Relaxed structures from a DFT study of interstitial H near the interface of SiO2 on 4H-SiC(1-100)

They can include metastable forms and reference structures, such as a clean host or a free molecule. Learned potentials proposed many of the starting structures, and made any amorphous part.

A periodic cell (C80H5O69Si112, charge -1), relaxed in r2SCAN:
266
Lattice="12.3112 0 0 0 10.0772 0 -0.1149 0.7693 25.09" pbc="T T T"
C 4.587 7.193 0.149
Si 7.609 5.166 0.177
Si 4.512 5.28 0.169
C 7.747 7.071 0.193
C 1.471 7.178 0.23
H 3.013 10.028 0.166
Si 10.732 5.141 0.346
Si 1.462 5.287 0.303
C 10.728 7.033 0.371
C 6.058 4.578 1.042
Si 6.144 7.773 1.046
Si 12.277 2.647 1.149
Si 6.075 2.693 1.127
Si 3.009 2.781 1.114
C 9.134 4.54 1.121
Si 3.036 7.761 1.124
Si 9.164 2.695 1.217
C 12.283 4.533 1.166
C 3.016 4.675 1.176
Si 9.195 7.758 1.193
Si 12.265 7.757 1.182
C 3.022 9.629 1.19
C 12.215 9.635 1.185
C 6.146 9.656 1.15
C 9.171 9.652 1.171
Si 1.479 0.193 2.037
Si 4.57 0.203 2.017
C 1.509 2.086 2.021
C 4.531 2.102 1.994
Si 7.642 0.189 2.082
Si 10.703 0.184 2.09
C 7.61 2.086 2.053
C 10.723 2.079 2.06
C 6.125 7.117 2.843
Si 3.022 5.249 2.942
Si 6.087 5.218 2.868
Si 9.158 5.211 2.91
Si 12.262 5.199 2.943
C 3.03 7.137 2.91
C 9.184 7.108 2.941
C 12.265 7.1 2.938
Si 1.491 2.705 3.81
Si 4.546 2.709 3.792
Si 7.622 2.705 3.815
Si 10.717 2.701 3.826
C 1.489 4.595 3.834
C 4.561 4.6 3.796
C 7.618 4.593 3.79
C 10.704 4.589 3.807
Si 1.491 7.746 3.823
Si 7.638 7.735 3.805
Si 10.724 7.731 3.833
Si 4.578 7.752 3.779
C 1.476 9.634 3.815
C 4.569 9.64 3.796
C 7.641 9.623 3.835
C 10.712 9.62 3.845
Si 3.022 0.184 4.699
Si 6.096 0.186 4.705
Si 9.174 0.18 4.725
Si 12.256 0.183 4.72
C 3.02 2.08 4.692
C 6.085 2.08 4.68
C 9.168 2.078 4.692
C 12.258 2.081 4.698
Si 1.479 5.224 5.614
Si 4.559 5.226 5.58
Si 7.626 5.225 5.578
Si 10.708 5.223 5.592
C 1.484 7.12 5.602
C 4.568 7.123 5.564
C 7.635 7.117 5.578
C 10.718 7.115 5.602
Si 3.014 2.703 6.472
Si 6.089 2.702 6.456
Si 9.167 2.703 6.467
Si 12.247 2.704 6.478
C 3.024 4.595 6.489
C 6.089 4.591 6.457
C 9.17 4.593 6.466
C 12.24 4.594 6.489
Si 3.03 7.742 6.485
Si 6.101 7.744 6.471
Si 9.174 7.742 6.484
Si 12.252 7.741 6.502
C 3.017 9.63 6.476
C 6.098 9.631 6.473
C 9.177 9.628 6.49
C 12.252 9.63 6.492
C 4.557 2.078 7.325
C 7.629 2.078 7.339
C 10.7 2.083 7.348
C 1.47 2.08 7.354
Si 1.478 10.263 7.383
Si 4.557 10.26 7.362
Si 7.636 10.261 7.369
Si 10.714 10.263 7.384
Si 6.086 5.223 8.234
C 6.109 7.116 8.237
Si 3.024 5.221 8.287
Si 9.169 5.229 8.252
Si 12.232 5.223 8.281
C 3.031 7.117 8.267
C 9.172 7.119 8.254
C 12.245 7.118 8.282
Si 1.46 2.698 9.136
Si 4.553 2.705 9.093
Si 7.62 2.702 9.116
Si 10.684 2.715 9.126
C 1.459 4.588 9.149
C 7.621 4.591 9.086
Si 7.64 7.746 9.149
C 4.561 9.614 9.125
C 7.642 9.629 9.139
C 4.578 4.595 9.165
C 10.685 4.606 9.187
Si 1.484 7.743 9.164
Si 4.589 7.73 9.152
Si 10.695 7.739 9.175
C 1.471 9.634 9.163
C 10.713 9.625 9.157
C 3.04 2.074 9.954
C 6.077 2.067 9.955
C 9.153 2.074 9.995
C 12.187 2.107 10.011
Si 3.035 10.243 10.036
Si 6.092 10.261 10.003
Si 9.181 10.268 10.039
Si 12.233 10.263 10.078
Si 7.615 5.227 10.841
Si 1.467 5.219 10.931
C 1.492 7.115 10.934
C 4.637 7.103 10.934
C 7.65 7.126 10.931
Si 4.615 5.206 10.995
Si 10.688 5.243 11.007
C 10.678 7.131 10.976
H 1.389 1.376 11.242
Si 3.017 2.694 11.748
Si 6.034 2.665 11.72
Si 9.173 2.672 11.773
Si 12.205 2.728 11.842
C 3.009 4.581 11.767
C 9.092 4.551 11.763
Si 3.086 7.694 11.792
Si 12.244 7.741 11.806
Si 6.145 7.796 11.839
C 3.056 9.558 11.814
C 6.105 9.667 11.769
C 9.192 9.681 11.827
C 6.187 4.542 11.853
C 12.233 4.623 11.918
Si 9.149 7.806 11.863
C 12.246 9.586 11.882
C 1.462 1.848 12.235
C 4.528 2.095 12.647
C 7.584 2.104 12.608
C 10.686 2.064 12.694
Si 1.536 10.184 12.73
Si 4.562 10.291 12.688
Si 7.621 10.322 12.661
Si 10.739 10.266 12.79
O 8.673 4.949 13.132
O 3.251 6.926 13.239
O 12.2 7.071 13.302
Si 7.133 4.433 13.521
Si 3.002 5.317 13.479
O 6.379 7.487 13.47
O 8.967 7.56 13.5
Si 0.076 5.477 13.613
H 10.649 2.482 13.71
O 7.33 2.823 13.866
H 4.61 9.796 14.082
O 1.556 5.235 14.19
O 1.695 9.6 14.223
O 7.602 9.722 14.182
Si 3.882 2.803 14.289
O 4.112 4.489 14.305
Si 7.654 8.095 14.332
O 10.835 9.802 14.369
O 2.373 2.493 14.453
O 11.388 5.099 14.829
O 6.629 5.074 14.879
O 4.789 2.277 15.529
Si 1.799 8.958 15.686
O 2.85 7.709 15.776
O 7.683 7.835 15.931
Si 11.23 9.405 15.897
O 0.268 8.497 16.02
Si 11.457 4.702 16.394
Si 6.228 5.179 16.437
O 11.09 3.128 16.492
O 5.207 6.445 16.528
O 9.988 8.7 16.63
O 2.351 10.088 16.727
O 11.573 0.631 16.772
Si 4.061 7.518 16.852
Si 4.43 2.878 16.977
O 3.116 3.82 17.113
O 0.617 4.911 17.075
O 7.671 5.281 17.105
O 4.69 9.021 17.107
O 10.343 5.513 17.233
Si 8.533 8.365 17.242
O 5.631 3.917 17.268
Si 11.783 2.037 17.461
O 1.022 2.405 17.723
Si 3.653 10.16 17.699
Si 1.67 3.891 17.792
O 4.279 1.558 17.924
Si 8.932 5.563 18.019
O 7.789 9.645 17.971
O 3.308 7.1 18.235
O 8.714 7.164 18.359
O 11.098 2.119 18.921
O 8.926 4.391 19.164
O 3.221 9.614 19.174
O 1.885 4.319 19.347
Si 8.037 10.219 19.499
Si 3.362 8.04 19.552
O 9.613 9.816 19.622
O 7.912 1.803 19.779
O 4.835 7.805 20.166
Si 8.593 3.261 20.309
O 11.709 8.167 20.329
Si 11.322 2.161 20.518
O 2.105 7.646 20.467
O 7.039 9.335 20.489
Si 10.694 9.385 20.738
Si 1.25 4.34 20.825
O 0.24 3.087 20.997
O 0.429 5.74 21.006
Si 0.63 7.349 21.043
O 11.563 0.646 21.059
O 9.943 2.796 21.082
Si 6.13 8.087 21.078
O 6.948 6.688 21.24
O 7.808 4.181 21.435
O 2.459 4.155 21.927
O 9.694 8.975 21.935
Si 7.811 5.65 22.154
O 9.251 6.427 22.349
O 5.505 8.348 22.546
O 0.612 7.882 22.56
Si 9.383 7.896 23.061
O 2.921 8.957 23.106
Si 2.734 4.51 23.478
Si 1.388 8.781 23.635
Si 4.459 8.927 23.609
O 4.082 5.424 23.747
O 7.307 5.47 23.701
O 0.748 10.295 23.677
O 4.935 10.499 23.732
O 7.621 0.898 23.851
O 10.471 0.866 23.883
O 1.443 5.417 23.892
O 8.004 8.245 23.894
H 10.675 5.493 24.027
O 10.656 8.128 24.045
Si 6.145 1.119 24.548
Si 11.962 1.03 24.557
Si 9.046 1.203 24.594
O 2.845 3.262 24.554
O 5.935 2.729 24.734
O -0.112 2.65 24.757
O 9.057 2.826 24.803

A periodic cell (C80H5O69Si112, charge +1), relaxed in r2SCAN:
266
Lattice="12.3112 0 0 0 10.0772 0 -0.1149 0.7693 25.09" pbc="T T T"
C 4.615 7.199 0.148
Si 7.634 5.173 0.181
Si 4.54 5.285 0.166
C 7.771 7.078 0.198
C 1.501 7.19 0.232
H 3.045 10.038 0.168
Si 10.761 5.151 0.341
Si 1.491 5.3 0.305
C 10.752 7.043 0.364
C 6.086 4.584 1.049
Si 6.173 7.78 1.043
Si 6.107 2.7 1.13
Si 3.038 2.791 1.116
C 9.165 4.549 1.124
Si 3.066 7.771 1.119
Si -0.005 2.66 1.152
Si 9.196 2.705 1.219
C 0.001 4.545 1.17
C 3.046 4.684 1.179
Si 9.224 7.767 1.188
Si 12.292 7.768 1.173
C 3.053 9.639 1.193
C 12.245 9.647 1.187
C 6.178 9.664 1.153
C 9.203 9.662 1.173
Si 1.508 0.203 2.032
Si 4.604 0.212 2.012
C 1.538 2.096 2.028
C 4.562 2.11 2.001
Si 7.675 0.198 2.079
Si 10.734 0.195 2.087
C 7.644 2.094 2.064
C 10.754 2.09 2.069
C 6.16 7.125 2.846
Si 6.121 5.225 2.866
Si 9.192 5.22 2.907
Si 12.293 5.21 2.94
Si 3.056 5.259 2.939
C 3.064 7.147 2.912
C 9.219 7.117 2.942
C 12.296 7.111 2.937
Si 1.523 2.715 3.809
Si 4.581 2.718 3.789
Si 7.661 2.714 3.82
Si 10.751 2.712 3.828
C 1.521 4.605 3.838
C 4.595 4.608 3.8
C 7.655 4.602 3.797
C 10.738 4.6 3.814
Si 7.675 7.744 3.799
Si 10.758 7.741 3.825
Si 1.522 7.756 3.812
Si 4.615 7.761 3.767
C 1.509 9.644 3.818
C 4.604 9.649 3.799
C 7.678 9.632 3.841
C 10.745 9.63 3.85
Si -0.022 0.194 4.713
Si 3.057 0.194 4.688
Si 6.133 0.196 4.697
Si 9.212 0.191 4.725
C -0.021 2.091 4.711
C 3.053 2.089 4.697
C 6.121 2.089 4.688
C 9.209 2.088 4.716
Si 1.514 5.234 5.608
Si 4.598 5.234 5.572
Si 7.668 5.234 5.575
Si 10.745 5.233 5.589
C 1.52 7.129 5.604
C 4.611 7.131 5.558
C 7.679 7.126 5.583
C 10.755 7.124 5.606
Si -0.029 2.716 6.48
Si 3.051 2.712 6.464
Si 6.131 2.712 6.451
Si 9.214 2.715 6.485
C 3.06 4.602 6.491
C 6.128 4.599 6.46
C 9.212 4.604 6.482
C 12.276 4.606 6.5
Si -0.024 7.752 6.489
Si 3.075 7.75 6.456
Si 6.144 7.754 6.456
Si 9.216 7.753 6.479
C -0.025 9.639 6.499
C 3.053 9.639 6.477
C 6.138 9.64 6.476
C 9.219 9.64 6.503
C 4.595 2.085 7.327
Si 4.596 10.268 7.346
C 1.503 2.09 7.362
C 7.669 2.089 7.354
C 10.756 2.098 7.401
Si 1.512 10.274 7.368
Si 7.676 10.273 7.364
Si 10.754 10.277 7.388
Si 6.13 5.23 8.223
C 3.088 7.121 8.243
C 6.158 7.123 8.23
Si 3.066 5.226 8.27
Si 9.212 5.236 8.257
Si 12.269 5.233 8.279
C -0.028 7.127 8.293
C 9.221 7.13 8.267
Si 1.496 2.703 9.129
Si 4.6 2.709 9.076
Si 7.665 2.716 9.118
C 7.661 4.604 9.098
Si 4.643 7.739 9.122
Si 1.549 7.756 9.09
Si 7.68 7.759 9.138
C 4.601 9.621 9.121
C 7.683 9.642 9.146
Si 10.752 2.72 9.185
C 1.497 4.601 9.159
C 4.616 4.598 9.165
C 10.733 4.617 9.218
Si 10.735 7.766 9.166
C 1.503 9.634 9.166
C 10.754 9.647 9.182
C 3.059 2.051 9.92
C 6.113 2.078 9.965
C 9.198 2.091 10.027
Si 3.069 10.232 10.009
Si 6.131 10.272 9.994
Si 9.21 10.288 10.048
C -0.012 2.102 10.118
Si -0.031 10.277 10.079
Si 7.645 5.237 10.843
Si 1.495 5.214 10.931
C 1.689 7.097 10.853
C 4.725 7.106 10.909
C 7.677 7.139 10.926
Si 4.665 5.213 10.975
Si 10.709 5.245 11.023
C 10.654 7.146 10.995
H 1.202 7.9 11.427
Si 3.045 2.698 11.618
Si 6.068 2.681 11.719
Si 9.197 2.699 11.796
C 3.045 4.588 11.752
C 9.115 4.572 11.783
Si 3.24 7.696 11.774
Si 6.193 7.81 11.83
C 3.075 9.56 11.801
C 6.135 9.682 11.766
Si -0.013 2.758 11.931
C 6.211 4.553 11.863
C -0.042 4.668 11.935
Si 9.108 7.837 11.881
C -0.055 9.658 11.921
C 9.208 9.713 11.85
Si 11.927 7.874 12.009
C 4.516 2.092 12.602
C 7.601 2.125 12.643
C 1.612 2.052 12.654
C 10.725 2.129 12.734
Si 1.578 10.223 12.719
Si 4.595 10.283 12.666
Si 7.631 10.341 12.689
Si 10.713 10.351 12.838
O 8.698 4.957 13.152
O 3.318 6.929 13.228
O 12.194 7.098 13.376
Si 7.154 4.459 13.536
Si 3.01 5.339 13.458
O 6.383 7.497 13.458
O 8.96 7.574 13.512
Si 0.078 5.473 13.639
H 10.655 2.538 13.752
O 7.31 2.846 13.893
O 2.116 2.534 13.951
Si 3.765 2.773 14.141
H 4.628 9.819 14.068
O 1.573 5.287 14.19
O 1.721 9.71 14.239
O 7.597 9.725 14.2
O 4.008 4.401 14.335
Si 7.639 8.095 14.358
O 10.807 9.84 14.386
O 11.379 5.042 14.806
O 6.648 5.136 14.873
O 4.19 2.066 15.499
O 2.785 7.732 15.746
Si 1.754 8.991 15.692
O 7.635 7.808 15.943
Si 11.175 9.407 15.923
O 0.222 8.512 15.956
Si 11.32 4.661 16.388
Si 6.104 5.162 16.398
O 11.005 3.076 16.469
O 5.067 6.408 16.456
O 9.939 8.657 16.599
O 11.51 0.602 16.832
Si 3.981 7.524 16.844
O 2.268 10.091 16.771
Si 4.191 2.834 16.932
O 5.483 3.777 16.953
O 2.949 3.859 17.087
O 0.442 4.921 17.132
O 10.109 5.449 17.082
O 4.614 9.026 17.096
O 7.413 5.267 17.288
Si 8.493 8.345 17.259
Si 11.694 2.027 17.496
O 0.936 2.417 17.711
Si 3.582 10.145 17.742
Si 1.529 3.923 17.841
O 4.164 1.57 17.947
Si 8.794 5.527 18.033
O 7.769 9.638 17.964
O 3.244 7.099 18.225
O 8.673 7.138 18.358
O 11.035 2.153 18.952
O 8.904 4.358 19.165
O 3.183 9.585 19.208
O 1.802 4.334 19.374
Si 8.023 10.204 19.504
Si 3.335 8.004 19.573
O 9.6 9.789 19.605
O 7.897 1.785 19.786
O 4.825 7.766 20.141
Si 8.566 3.242 20.333
O 11.698 8.153 20.339
O 2.09 7.589 20.485
O 7.02 9.313 20.471
Si 11.286 2.159 20.556
Si 10.677 9.371 20.736
Si 1.207 4.338 20.879
O 0.209 3.076 21.033
O 11.544 10.711 21.048
O 9.907 2.783 21.123
O 0.383 5.731 21.067
Si 0.608 7.338 21.074
Si 6.117 8.063 21.064
O 6.943 6.672 21.232
O 7.784 4.175 21.442
O 2.449 4.149 21.936
O 9.673 8.978 21.932
Si 7.806 5.646 22.16
O 9.246 6.426 22.35
O 5.497 8.338 22.526
O 0.612 7.904 22.576
Si 9.378 7.896 23.06
O 2.941 8.965 23.105
Si 2.754 4.511 23.483
Si 1.411 8.798 23.637
Si 4.479 8.932 23.605
O 4.104 5.423 23.749
O 7.313 5.473 23.71
O 0.78 10.314 23.681
O 4.97 10.498 23.732
O 7.653 0.906 23.852
O 10.503 0.878 23.882
O 1.468 5.426 23.899
O 8.002 8.249 23.897
H 10.705 5.496 24.024
O 10.655 8.136 24.039
Si 6.177 1.124 24.545
Si 11.992 1.046 24.556
Si 9.078 1.214 24.59
O 2.867 3.266 24.562
O 5.966 2.734 24.742
O -0.085 2.666 24.763
O 9.089 2.836 24.809

A periodic cell (C80H5O69Si112, charge +1), relaxed in r2SCAN:
266
Lattice="12.3112 0 0 0 10.0772 0 -0.1149 0.7693 25.09" pbc="T T T"
C 4.614 7.201 0.149
Si 7.632 5.176 0.18
Si 4.538 5.288 0.166
C 7.769 7.081 0.201
C 1.5 7.192 0.233
H 3.044 10.04 0.17
Si 10.76 5.154 0.342
Si 1.49 5.302 0.306
C 10.752 7.046 0.367
C 6.084 4.587 1.05
Si 6.17 7.783 1.046
Si 6.105 2.703 1.13
Si 3.037 2.794 1.117
C 9.164 4.552 1.124
Si 3.065 7.773 1.121
Si -0.006 2.662 1.153
Si 9.195 2.708 1.218
C 0 4.547 1.172
C 3.044 4.687 1.181
Si 9.224 7.77 1.191
Si 12.292 7.771 1.175
C 3.052 9.641 1.194
C 12.244 9.649 1.188
C 6.176 9.666 1.154
C 9.202 9.665 1.173
Si 1.508 0.206 2.034
Si 4.602 0.215 2.013
C 1.538 2.099 2.03
C 4.561 2.113 2.002
Si 7.674 0.201 2.079
Si 10.733 0.197 2.087
C 7.643 2.097 2.062
C 10.753 2.092 2.069
Si 6.118 5.228 2.867
Si 9.19 5.223 2.907
Si 12.292 5.212 2.941
Si 3.054 5.262 2.941
C 6.155 7.128 2.851
C 9.218 7.12 2.946
C 12.296 7.113 2.941
C 3.061 7.15 2.916
Si 1.521 2.718 3.81
Si 4.579 2.721 3.791
Si 7.66 2.717 3.819
Si 10.75 2.715 3.827
C 1.52 4.608 3.841
C 4.593 4.612 3.804
C 7.653 4.605 3.796
C 10.737 4.603 3.814
Si 7.672 7.747 3.799
Si 10.758 7.744 3.829
Si 1.522 7.759 3.817
Si 4.609 7.764 3.776
C 1.508 9.647 3.82
C 7.676 9.635 3.84
C 4.602 9.652 3.801
C 10.745 9.632 3.85
Si 3.055 0.197 4.69
Si 6.133 0.199 4.697
Si 9.21 0.194 4.723
Si 12.288 0.197 4.714
C -0.022 2.094 4.71
C 3.052 2.093 4.7
C 6.12 2.092 4.687
C 9.207 2.091 4.713
Si 1.512 5.237 5.61
Si 4.595 5.238 5.576
Si 7.665 5.236 5.573
Si 10.743 5.235 5.59
C 1.518 7.132 5.611
C 4.6 7.135 5.575
C 7.674 7.128 5.58
C 10.757 7.127 5.613
Si 6.131 2.714 6.45
Si 3.05 2.717 6.466
Si 9.212 2.716 6.482
Si 12.28 2.719 6.479
C 3.057 4.609 6.498
C 6.126 4.602 6.46
C 9.209 4.605 6.477
C 12.274 4.609 6.501
Si -0.021 7.755 6.499
Si 3.061 7.755 6.479
Si 6.142 7.757 6.458
Si 9.211 7.755 6.475
C -0.025 9.641 6.5
C 3.052 9.642 6.481
C 6.138 9.643 6.475
C 9.217 9.642 6.498
C 4.594 2.089 7.326
Si 4.598 10.272 7.344
C 1.502 2.092 7.361
C 7.668 2.09 7.352
C 10.754 2.099 7.395
Si 1.512 10.277 7.366
Si 7.676 10.275 7.362
Si 10.752 10.279 7.386
Si 6.13 5.232 8.222
C 6.153 7.125 8.23
Si 3.059 5.23 8.281
Si 9.209 5.236 8.251
Si 12.265 5.233 8.281
C -0.025 7.131 8.314
C 3.058 7.13 8.295
C 9.211 7.13 8.255
Si 1.492 2.702 9.127
Si 4.602 2.713 9.075
Si 7.667 2.716 9.117
C 7.66 4.604 9.095
Si 4.642 7.747 9.12
Si 1.518 7.79 9.146
Si 7.68 7.759 9.138
C 4.605 9.627 9.118
C 7.684 9.642 9.141
Si 10.75 2.721 9.179
C 1.493 4.598 9.155
C 4.615 4.602 9.164
C 10.729 4.614 9.208
Si 10.718 7.763 9.163
C 1.506 9.65 9.168
C 10.756 9.648 9.173
C 3.06 2.058 9.917
C 6.114 2.08 9.962
C 9.198 2.089 10.023
Si 3.077 10.245 10
Si 6.138 10.275 9.991
Si 9.215 10.285 10.044
C -0.015 2.108 10.111
Si -0.031 10.289 10.077
Si 7.65 5.237 10.841
Si 1.485 5.182 10.927
C 4.722 7.107 10.901
C 7.686 7.138 10.925
Si 4.666 5.21 10.973
Si 10.709 5.247 11.011
C 1.519 7.096 10.979
C 10.662 7.145 10.968
Si 3.046 2.696 11.618
Si 6.074 2.683 11.716
C 3.047 4.59 11.749
Si 9.207 2.691 11.796
C 9.12 4.566 11.779
Si 3.285 7.743 11.78
Si 6.21 7.814 11.83
Si 12.109 7.814 11.822
C 3.09 9.575 11.79
C 6.145 9.684 11.762
C 9.219 9.703 11.839
Si -0.019 2.748 11.931
C -0.05 4.648 11.931
C 6.213 4.555 11.86
Si 9.146 7.829 11.876
C -0.03 9.639 11.881
H 1.535 7.284 12.072
C 1.614 2.047 12.649
C 4.521 2.097 12.6
C 7.606 2.123 12.637
C 10.73 2.098 12.726
Si 1.572 10.215 12.698
Si 4.612 10.293 12.664
Si 7.651 10.337 12.683
Si 10.744 10.31 12.81
O 8.701 4.953 13.148
O 3.33 6.938 13.213
O 12.189 7.109 13.293
Si 7.159 4.456 13.533
Si 3.01 5.34 13.453
O 6.389 7.5 13.456
O 8.971 7.568 13.506
Si 0.063 5.503 13.618
H 10.663 2.494 13.749
O 2.118 2.535 13.947
O 7.313 2.842 13.888
Si 3.766 2.776 14.14
H 4.63 9.818 14.062
O 1.567 5.315 14.165
O 1.732 9.689 14.214
O 7.61 9.723 14.194
O 4.003 4.406 14.334
Si 7.656 8.094 14.351
O 10.825 9.823 14.367
O 11.383 5.082 14.806
O 6.643 5.134 14.865
O 4.2 2.072 15.496
O 2.799 7.73 15.736
Si 1.764 8.986 15.676
O 7.649 7.81 15.937
O 0.235 8.507 15.949
Si 11.188 9.406 15.904
Si 11.337 4.678 16.381
Si 6.116 5.161 16.395
O 11.025 3.091 16.454
O 5.078 6.407 16.459
O 9.951 8.67 16.599
O 2.282 10.094 16.746
O 11.53 0.613 16.798
Si 3.99 7.522 16.841
Si 4.203 2.836 16.931
O 5.497 3.776 16.955
O 2.963 3.863 17.087
O 0.461 4.931 17.123
O 10.13 5.458 17.093
O 4.622 9.025 17.093
O 7.433 5.267 17.27
Si 8.504 8.351 17.253
Si 11.706 2.032 17.476
O 0.946 2.425 17.706
Si 3.586 10.145 17.73
Si 1.541 3.93 17.837
O 4.172 1.568 17.941
Si 8.806 5.533 18.029
O 7.773 9.641 17.959
O 3.248 7.099 18.22
O 8.678 7.143 18.353
O 11.041 2.145 18.933
O 8.905 4.364 19.162
O 3.176 9.587 19.194
O 1.812 4.342 19.37
Si 8.023 10.207 19.499
Si 3.333 8.008 19.566
O 9.598 9.791 19.606
O 7.897 1.788 19.782
O 4.821 7.775 20.14
Si 8.568 3.246 20.327
O 11.694 8.153 20.341
Si 11.29 2.158 20.538
O 2.087 7.595 20.479
O 7.018 9.316 20.467
Si 10.677 9.373 20.735
Si 1.21 4.34 20.872
O 0.213 3.076 21.014
O 11.547 10.713 21.04
O 9.914 2.785 21.108
O 0.386 5.732 21.064
Si 0.608 7.339 21.072
Si 6.116 8.067 21.062
O 6.941 6.675 21.23
O 7.79 4.179 21.442
O 2.447 4.15 21.936
O 9.674 8.986 21.935
Si 7.806 5.65 22.158
O 9.245 6.433 22.351
O 5.497 8.342 22.525
O 0.614 7.903 22.575
Si 9.378 7.902 23.062
O 2.94 8.966 23.105
Si 2.752 4.513 23.483
Si 1.41 8.799 23.637
Si 4.479 8.935 23.604
O 4.102 5.425 23.749
O 7.312 5.477 23.709
O 0.778 10.315 23.681
O 4.969 10.501 23.733
O 7.652 0.91 23.853
O 10.502 0.881 23.883
O 1.466 5.428 23.9
O 8.002 8.255 23.901
H 10.706 5.502 24.024
O 10.655 8.14 24.041
Si 6.175 1.127 24.545
Si 11.991 1.048 24.556
Si 9.077 1.216 24.59
O 2.866 3.268 24.563
O 5.963 2.737 24.743
O -0.084 2.667 24.764
O 9.088 2.839 24.808
